Relaxed crystal structures

V9Zn (Cmmm), relaxed in r2SCAN:
{"group": "Cmmm", "cell": {"a": 3.042, "b": 4.038, "c": 21.672}, "sites": [["V", "2a", 0, 0, 0], ["V", "4l", 0, 0.5, 0.1003], ["V", "4k", 0, 0, 0.2011], ["V", "4l", 0, 0.5, 0.3009], ["V", "4k", 0, 0, 0.3983], ["Zn", "2c", 0.5, 0, 0.5]]}

V3Zn (Pm-3n), relaxed in OFR2:
{"group": "Pm-3n", "cell": {"a": 4.738}, "sites": [["V", "6c", 0.25, 0, 0.5], ["Zn", "2a", 0, 0, 0]]}

V6SnAs (Pm-3), relaxed in r2SCAN:
{"group": "Pm-3", "cell": {"a": 4.824}, "sites": [["V", "6f", 0.2618, 0, 0.5], ["Sn", "1a", 0, 0, 0], ["As", "1b", 0.5, 0.5, 0.5]]}

V12PtGe3 (Pmmm), relaxed in r2SCAN:
{"group": "Pmmm", "cell": {"a": 4.746, "b": 4.744, "c": 9.503}, "sites": [["V", "2m", 0, 0.2503, 0], ["V", "2n", 0, 0.2489, 0.5], ["V", "2s", 0.5, 0, 0.12], ["V", "2s", 0.5, 0, 0.3697], ["V", "4x", 0.2496, 0.5, 0.2524], ["Pt", "1f", 0.5, 0.5, 0], ["Ge", "1h", 0.5, 0.5, 0.5], ["Ge", "2q", 0, 0, 0.2518]]}
